Relaxed structures from a DFT study of perovskite LaScO3; (001) film at -3% biaxial strain

They can include metastable forms, forms that only their symmetry keeps from distorting, and reference structures, such as a clean host or a free molecule. Many lattices were held, and may come from another functional. Learned potentials proposed many of the starting structures, and made any amorphous part.

A crystal, started in the perovskite structure (LaScO3), relaxed in PBEsol while clamped as a (001) film:
{"group": "P2_1/m", "cell": {"a": 5.64, "b": 7.813, "c": 5.742, "beta": 93.32}, "sites": [["La", "2e", 0.0132, 0.25, 0.5433], ["La", "2e", 0.4944, 0.25, 0.0479], ["O", "2e", 0.1033, 0.75, 0.0389], ["O", "2e", 0.3983, 0.75, 0.5286], ["O", "4f", 0.2039, 0.057, 0.2962], ["O", "4f", 0.2941, 0.0483, 0.795], ["Sc", "2a", 0, 0, 0], ["Sc", "2d", 0.5, 0, 0.5]]}

A crystal, started in the perovskite structure (LaScO3), relaxed in r2SCAN+rVV10 while clamped as a (001) film:
{"group": "P2_1/m", "cell": {"a": 5.667, "b": 7.84, "c": 5.751, "beta": 93.27}, "sites": [["La", "2e", 0.0117, 0.25, 0.5404], ["La", "2e", 0.4948, 0.25, 0.0453], ["O", "2e", 0.1007, 0.75, 0.0365], ["O", "2e", 0.4008, 0.75, 0.5259], ["O", "4f", 0.2049, 0.0556, 0.2952], ["O", "4f", 0.2932, 0.047, 0.794], ["Sc", "2a", 0, 0, 0], ["Sc", "2d", 0.5, 0, 0.5]]}

A crystal, started in the perovskite structure (LaScO3), relaxed in LDA while clamped as a (001) film:
{"group": "P2_1/m", "cell": {"a": 5.6, "b": 7.746, "c": 5.686, "beta": 93.32}, "sites": [["La", "2e", 0.0126, 0.25, 0.5423], ["La", "2e", 0.4943, 0.25, 0.0475], ["O", "2e", 0.1024, 0.75, 0.0385], ["O", "2e", 0.3995, 0.75, 0.5263], ["O", "4f", 0.2053, 0.0573, 0.2949], ["O", "4f", 0.2929, 0.0472, 0.7939], ["Sc", "2a", 0, 0, 0], ["Sc", "2d", 0.5, 0, 0.5]]}
